Relaxed surfaces of MgCr2O4 (Fd-3m)

Miller indices refer to the conventional cell with roughly a = 8.3 Å. A slab's termination, or an adsorbate's site, needn't be the most stable one. Unless it was free, the lattice is the bulk crystal's, which may come from another functional.

A (100) slab with H2O added as an adsorbate (16 Cr, 2 H, 8 Mg and 33 O atoms), relaxed in r2SCAN+U with the first 15 atoms held:
59
Lattice="8.3311 0 0 0 8.3311 0 0 0 22.6948" pbc="T T F"
O 6.119 4.124 6.83
O 8.297 6.295 6.83
O 4.227 2.239 6.883
O 1.858 8.18 6.882
O 6.311 0.043 7.067
O 8.106 2.047 7.068
Cr 6.113 2.102 7.063
Cr 4.103 4.124 7.079
Mg 8.239 4.177 7.106
O 2.043 4.299 7.099
O 4.044 6.119 7.099
Mg 6.179 6.242 7.106
Cr 1.984 6.295 7.078
Cr 8.305 8.316 7.062
Mg 3.042 1.044 7.849
O 8.15 0.061 8.966
O 6.269 2.025 8.965
O 3.994 4.27 8.979
O 2.091 6.15 8.979
Cr 6.135 0.045 9.065
Cr 8.282 2.041 9.066
O 1.94 2.138 9.146
O 0.049 4.009 9.102
Cr 2.014 4.144 9.103
Cr 4.072 6.276 9.105
O 6.036 6.408 9.103
O 4.142 8.278 9.143
Mg 5.129 3.157 10.091
Mg 0.978 7.279 10.104
O 6.1 8.278 11.046
Cr 4.104 0.048 11.129
Cr 1.973 2.041 11.132
O 8.314 2.144 11.052
O 1.876 4.013 11.081
Cr 8.243 4.147 11.082
Cr 6.178 6.277 11.083
O 4.213 6.41 11.091
O 3.986 2.031 11.225
O 6.262 4.271 11.209
O 8.16 6.155 11.2
O 2.097 0.066 11.256
Mg 7.205 1.04 12.326
O 3.964 0.059 13.127
O 2.162 2.079 13.14
Cr 4.16 2.117 13.123
Cr 6.159 4.135 13.108
Mg 2.039 4.206 13.065
O 8.218 4.305 13.087
O 6.217 6.126 13.089
Mg 4.077 6.259 13.092
Cr 8.283 6.294 13.096
Cr 1.978 0.014 13.21
O 6.043 2.245 13.318
O 0.037 8.187 13.342
O 4.148 4.136 13.365
O 1.958 6.289 13.35
H 0.714 0.191 15.065
O 1.665 0.282 15.307
H 1.788 1.235 15.403

A (100) slab with H2O added as an adsorbate (16 Cr, 2 H, 8 Mg and 33 O atoms), relaxed in r2SCAN+U with the first 15 atoms held:
59
Lattice="8.3311 0 0 0 8.3311 0 0 0 22.6948" pbc="T T F"
O 6.119 4.124 6.83
O 8.297 6.295 6.83
O 4.227 2.239 6.883
O 1.858 8.18 6.882
O 6.311 0.043 7.067
O 8.106 2.047 7.068
Cr 6.113 2.102 7.063
Cr 4.103 4.124 7.079
Mg 8.239 4.177 7.106
O 2.043 4.299 7.099
O 4.044 6.119 7.099
Mg 6.179 6.242 7.106
Cr 1.984 6.295 7.078
Cr 8.305 8.316 7.062
Mg 3.042 1.044 7.849
O 8.149 0.062 8.966
O 6.268 2.025 8.966
O 3.993 4.269 8.979
O 2.091 6.15 8.979
Cr 6.138 0.043 9.066
Cr 8.28 2.045 9.066
O 1.939 2.143 9.139
O 0.047 4.014 9.104
Cr 2.012 4.146 9.103
Cr 4.074 6.273 9.104
O 6.04 6.407 9.105
O 4.147 8.277 9.139
Mg 5.125 3.154 10.093
Mg 0.945 7.248 10.101
O 8.312 2.144 11.048
Cr 4.114 0.041 11.12
Cr 1.968 2.041 11.119
O 1.873 4.01 11.086
Cr 8.237 4.154 11.09
Cr 6.183 6.272 11.093
O 4.211 6.406 11.086
O 6.103 8.277 11.052
O 2.097 0.058 11.217
O 3.981 2.022 11.221
O 6.255 4.265 11.216
O 8.161 6.153 11.243
Mg 7.211 1.047 12.331
O 3.934 0.037 13.12
O 2.142 2.039 13.12
Cr 4.135 2.095 13.123
Cr 6.142 4.115 13.115
Mg 2.016 4.173 13.074
O 8.202 4.279 13.093
O 6.186 6.111 13.09
Mg 4.066 6.235 13.082
Cr 1.943 8.312 13.114
Cr 8.228 6.262 13.196
O 6.02 2.227 13.319
O 0.053 8.202 13.345
O 4.124 4.114 13.364
O 1.966 6.29 13.409
H 8.053 7.417 15.175
O 8.151 6.454 15.319
H 0.756 6.341 15.536

A (100) slab with NH3 added as an adsorbate (16 Cr, 3 H, 8 Mg, 1 N and 32 O atoms), relaxed in r2SCAN+U with the first 15 atoms held:
60
Lattice="8.3311 0 0 0 8.3311 0 0 0 22.6948" pbc="T T F"
O 6.119 4.124 6.83
O 8.297 6.295 6.83
O 4.227 2.239 6.883
O 1.858 8.18 6.882
O 6.311 0.043 7.067
O 8.106 2.047 7.068
Cr 6.113 2.102 7.063
Cr 4.103 4.124 7.079
Mg 8.239 4.177 7.106
O 2.043 4.299 7.099
O 4.044 6.119 7.099
Mg 6.179 6.242 7.106
Cr 1.984 6.295 7.078
Cr 8.305 8.316 7.062
Mg 3.042 1.044 7.849
O 8.147 0.062 8.965
O 6.267 2.026 8.966
O 3.994 4.268 8.98
O 2.091 6.148 8.978
Cr 6.134 0.046 9.067
Cr 8.281 2.043 9.066
O 1.944 2.141 9.146
O 0.05 4.011 9.103
Cr 2.014 4.142 9.105
Cr 4.071 6.275 9.104
O 6.036 6.41 9.103
O 4.145 8.282 9.147
Mg 5.101 3.131 10.109
Mg 0.953 7.259 10.089
O 8.313 2.14 11.047
Cr 4.111 0.05 11.134
Cr 1.979 2.04 11.134
O 1.869 4.01 11.089
Cr 8.232 4.14 11.082
Cr 6.168 6.272 11.083
O 4.205 6.405 11.083
O 6.101 8.274 11.054
O 2.095 0.057 11.222
O 6.249 4.268 11.196
O 8.151 6.148 11.21
O 3.984 2.021 11.269
Mg 7.202 1.05 12.335
O 3.913 0.003 13.138
O 2.103 2.028 13.137
Cr 6.123 4.109 13.091
Mg 2.006 4.17 13.074
O 8.194 4.291 13.09
O 6.194 6.112 13.092
Mg 4.05 6.224 13.069
Cr 8.246 6.281 13.108
Cr 1.917 8.297 13.116
Cr 4.101 2.064 13.241
O 6.028 2.234 13.324
O 0.035 8.172 13.333
O 4.113 4.139 13.393
O 1.93 6.28 13.373
N 4.139 1.906 15.366
H 4.915 1.283 15.562
H 3.301 1.548 15.81
H 4.352 2.816 15.759

A (100) slab with NH3 added as an adsorbate (16 Cr, 3 H, 8 Mg, 1 N and 32 O atoms), relaxed in r2SCAN+U with the first 15 atoms held:
60
Lattice="8.3311 0 0 0 8.3311 0 0 0 22.6948" pbc="T T F"
O 6.119 4.124 6.83
O 8.297 6.295 6.83
O 4.227 2.239 6.883
O 1.858 8.18 6.882
O 6.311 0.043 7.067
O 8.106 2.047 7.068
Cr 6.113 2.102 7.063
Cr 4.103 4.124 7.079
Mg 8.239 4.177 7.106
O 2.043 4.299 7.099
O 4.044 6.119 7.099
Mg 6.179 6.242 7.106
Cr 1.984 6.295 7.078
Cr 8.305 8.316 7.062
Mg 3.042 1.044 7.849
O 8.15 0.063 8.966
O 6.268 2.024 8.965
O 3.992 4.27 8.978
O 2.091 6.151 8.979
Cr 6.139 0.042 9.068
Cr 8.28 2.046 9.066
O 1.939 2.145 9.138
O 0.046 4.017 9.105
Cr 2.011 4.148 9.103
Cr 4.074 6.274 9.103
O 6.042 6.407 9.11
O 4.15 8.278 9.139
Mg 5.122 3.151 10.087
Mg 0.939 7.242 10.106
O 8.309 2.144 11.047
Cr 4.113 0.041 11.119
Cr 1.964 2.04 11.117
O 1.868 4.01 11.086
Cr 8.233 4.156 11.091
Cr 6.184 6.275 11.1
O 4.211 6.406 11.081
O 6.103 8.278 11.055
O 2.1 0.058 11.208
O 3.979 2.022 11.221
O 6.25 4.268 11.208
O 8.157 6.153 11.256
Mg 7.214 1.043 12.337
O 3.93 0.034 13.122
O 2.135 2.037 13.119
Cr 4.124 2.084 13.121
Cr 6.124 4.101 13.1
Mg 2.007 4.173 13.069
O 8.188 4.263 13.099
O 6.165 6.099 13.11
Mg 4.046 6.229 13.067
Cr 1.928 8.299 13.105
Cr 8.227 6.26 13.226
O 6.013 2.218 13.33
O 0.057 8.189 13.329
O 4.114 4.106 13.372
O 1.966 6.282 13.388
N 8.049 6.25 15.35
H 7.269 6.861 15.568
H 0.559 6.65 15.748
H 7.889 5.341 15.769

A (100) slab with NH3 added as an adsorbate (16 Cr, 3 H, 8 Mg, 1 N and 32 O atoms), relaxed in r2SCAN+U with the first 15 atoms held:
60
Lattice="8.3311 0 0 0 8.3311 0 0 0 22.6948" pbc="T T F"
O 6.119 4.124 6.83
O 8.297 6.295 6.83
O 4.227 2.239 6.883
O 1.858 8.18 6.882
O 6.311 0.043 7.067
O 8.106 2.047 7.068
Cr 6.113 2.102 7.063
Cr 4.103 4.124 7.079
Mg 8.239 4.177 7.106
O 2.043 4.299 7.099
O 4.044 6.119 7.099
Mg 6.179 6.242 7.106
Cr 1.984 6.295 7.078
Cr 8.305 8.316 7.062
Mg 3.042 1.044 7.849
O 8.147 0.063 8.966
O 6.266 2.027 8.968
O 3.994 4.27 8.979
O 2.091 6.149 8.978
Cr 6.132 0.046 9.062
Cr 8.284 2.045 9.063
O 1.943 2.143 9.14
O 0.048 4.013 9.107
Cr 2.014 4.144 9.107
Cr 4.07 6.276 9.104
O 6.037 6.406 9.103
O 4.144 8.278 9.139
Mg 5.093 3.133 10.109
Mg 0.959 7.26 10.09
O 8.319 2.144 11.045
O 6.101 8.267 11.048
Cr 4.104 0.056 11.131
Cr 1.998 2.045 11.131
O 1.872 4.015 11.094
Cr 8.239 4.141 11.09
Cr 6.167 6.266 11.075
O 4.209 6.404 11.083
O 2.089 0.06 11.231
O 6.254 4.24 11.227
O 8.15 6.148 11.208
O 3.992 2.015 11.256
Mg 7.254 1.004 12.273
O 3.916 0.008 13.124
O 2.104 2.042 13.122
Mg 2.025 4.17 13.094
Cr 6.13 4.186 13.123
O 8.192 4.306 13.1
O 6.193 6.118 13.085
Mg 4.037 6.244 13.079
Cr 8.273 6.291 13.108
Cr 1.934 8.315 13.136
Cr 4.057 2.053 13.311
O 0.047 8.174 13.321
O 6.129 2.186 13.388
O 4.15 4.161 13.368
O 1.934 6.287 13.361
H 5.956 1.992 14.357
N 4.379 1.964 15.263
H 4.057 1.136 15.754
H 4.054 2.764 15.795

A (100) slab with NH3 added as an adsorbate (16 Cr, 3 H, 8 Mg, 1 N and 32 O atoms), relaxed in r2SCAN+U with the first 15 atoms held:
60
Lattice="8.3311 0 0 0 8.3311 0 0 0 22.6948" pbc="T T F"
O 6.119 4.124 6.83
O 8.297 6.295 6.83
O 4.227 2.239 6.883
O 1.858 8.18 6.882
O 6.311 0.043 7.067
O 8.106 2.047 7.068
Cr 6.113 2.102 7.063
Cr 4.103 4.124 7.079
Mg 8.239 4.177 7.106
O 2.043 4.299 7.099
O 4.044 6.119 7.099
Mg 6.179 6.242 7.106
Cr 1.984 6.295 7.078
Cr 8.305 8.316 7.062
Mg 3.042 1.044 7.849
O 8.147 0.062 8.965
O 6.267 2.027 8.966
O 3.995 4.268 8.98
O 2.092 6.148 8.978
Cr 6.134 0.047 9.065
Cr 8.282 2.043 9.065
O 1.943 2.14 9.144
O 0.05 4.011 9.102
Cr 2.015 4.142 9.103
Cr 4.072 6.275 9.103
O 6.037 6.41 9.102
O 4.145 8.28 9.145
Mg 5.105 3.134 10.109
Mg 0.956 7.262 10.087
O 8.315 2.141 11.047
Cr 4.112 0.051 11.131
Cr 1.983 2.04 11.132
O 1.872 4.01 11.087
Cr 8.236 4.141 11.08
Cr 6.172 6.273 11.08
O 4.209 6.406 11.083
O 6.102 8.276 11.052
O 2.097 0.057 11.222
O 6.253 4.27 11.196
O 8.155 6.149 11.208
O 3.985 2.021 11.26
Mg 7.207 1.05 12.328
O 3.919 0.009 13.136
O 2.111 2.03 13.134
Cr 6.131 4.114 13.09
Mg 2.013 4.172 13.069
O 8.199 4.293 13.089
O 6.2 6.116 13.09
Mg 4.057 6.227 13.069
Cr 8.252 6.285 13.106
Cr 1.923 8.3 13.116
Cr 4.107 2.062 13.24
O 6.034 2.238 13.317
O 0.04 8.175 13.33
O 4.119 4.145 13.393
O 1.935 6.284 13.372
N 4.171 1.94 15.362
H 5.028 1.432 15.554
H 4.266 2.884 15.721
H 3.394 1.486 15.826

A (100) slab with NH3 added as an adsorbate (16 Cr, 3 H, 8 Mg, 1 N and 32 O atoms), relaxed in r2SCAN+U with the first 15 atoms held:
60
Lattice="8.3311 0 0 0 8.3311 0 0 0 22.6948" pbc="T T F"
O 6.119 4.124 6.83
O 8.297 6.295 6.83
O 4.227 2.239 6.883
O 1.858 8.18 6.882
O 6.311 0.043 7.067
O 8.106 2.047 7.068
Cr 6.113 2.102 7.063
Cr 4.103 4.124 7.079
Mg 8.239 4.177 7.106
O 2.043 4.299 7.099
O 4.044 6.119 7.099
Mg 6.179 6.242 7.106
Cr 1.984 6.295 7.078
Cr 8.305 8.316 7.062
Mg 3.042 1.044 7.849
O 8.151 0.063 8.966
O 6.268 2.024 8.965
O 3.992 4.27 8.978
O 2.091 6.151 8.979
Cr 6.139 0.042 9.066
Cr 8.28 2.045 9.065
O 1.939 2.144 9.138
O 0.047 4.015 9.104
Cr 2.011 4.148 9.102
Cr 4.074 6.274 9.103
O 6.042 6.407 9.108
O 4.149 8.278 9.139
Mg 5.123 3.152 10.086
Mg 0.941 7.245 10.107
O 8.311 2.144 11.047
Cr 4.115 0.041 11.119
Cr 1.966 2.041 11.117
O 1.871 4.01 11.085
Cr 8.235 4.157 11.09
Cr 6.187 6.274 11.097
O 4.213 6.406 11.082
O 6.104 8.277 11.053
O 2.104 0.059 11.209
O 3.982 2.023 11.221
O 6.252 4.266 11.208
O 8.159 6.151 11.249
Mg 7.214 1.045 12.33
O 3.935 0.035 13.122
O 2.139 2.038 13.12
Cr 4.129 2.086 13.121
Cr 6.13 4.103 13.1
Mg 2.009 4.175 13.068
O 8.191 4.268 13.099
O 6.172 6.1 13.106
Mg 4.052 6.231 13.068
Cr 1.933 8.302 13.106
Cr 8.227 6.262 13.226
O 6.017 2.219 13.331
O 0.059 8.194 13.319
O 4.119 4.107 13.371
O 1.971 6.283 13.392
N 8.084 6.316 15.349
H 7.568 7.17 15.534
H 0.69 6.418 15.723
H 7.629 5.537 15.81

A (100) slab (16 Cr, 8 Mg and 32 O atoms), relaxed in r2SCAN+U with the first 15 atoms held:
56
Lattice="8.3311 0 0 0 8.3311 0 0 0 22.6948" pbc="T T F"
O 6.119 4.124 6.83
O 8.297 6.295 6.83
O 4.227 2.239 6.883
O 1.858 8.18 6.882
O 6.311 0.043 7.067
O 8.106 2.047 7.068
Cr 6.113 2.102 7.063
Cr 4.103 4.124 7.079
Mg 8.239 4.177 7.106
O 2.043 4.299 7.099
O 4.044 6.119 7.099
Mg 6.179 6.242 7.106
Cr 1.984 6.295 7.078
Cr 8.305 8.316 7.062
Mg 3.042 1.044 7.849
O 8.149 0.063 8.965
O 6.268 2.026 8.965
O 3.995 4.269 8.979
O 2.092 6.15 8.979
Cr 6.136 0.045 9.066
Cr 8.28 2.044 9.066
O 1.939 2.141 9.141
O 0.048 4.012 9.104
Cr 2.013 4.145 9.104
Cr 4.073 6.274 9.104
O 6.038 6.408 9.104
O 4.146 8.278 9.14
Mg 5.125 3.153 10.095
Mg 0.959 7.264 10.095
Cr 4.114 0.044 11.124
Cr 1.969 2.043 11.125
O 8.311 2.141 11.05
O 1.872 4.011 11.087
Cr 8.238 4.145 11.087
Cr 6.178 6.274 11.087
O 4.212 6.407 11.088
O 6.104 8.277 11.05
O 2.102 0.062 11.224
O 3.982 2.024 11.224
O 6.257 4.269 11.211
O 8.159 6.149 11.211
Mg 7.208 1.043 12.342
O 3.94 0.041 13.123
O 2.143 2.045 13.123
Cr 4.138 2.099 13.127
Cr 6.145 4.123 13.111
Mg 2.017 4.176 13.086
O 8.208 4.297 13.091
O 6.207 6.12 13.091
Mg 4.069 6.242 13.087
Cr 8.268 6.293 13.112
Cr 1.944 8.315 13.127
O 6.022 2.237 13.31
O 0.06 8.18 13.311
O 4.13 4.125 13.363
O 1.954 6.294 13.362
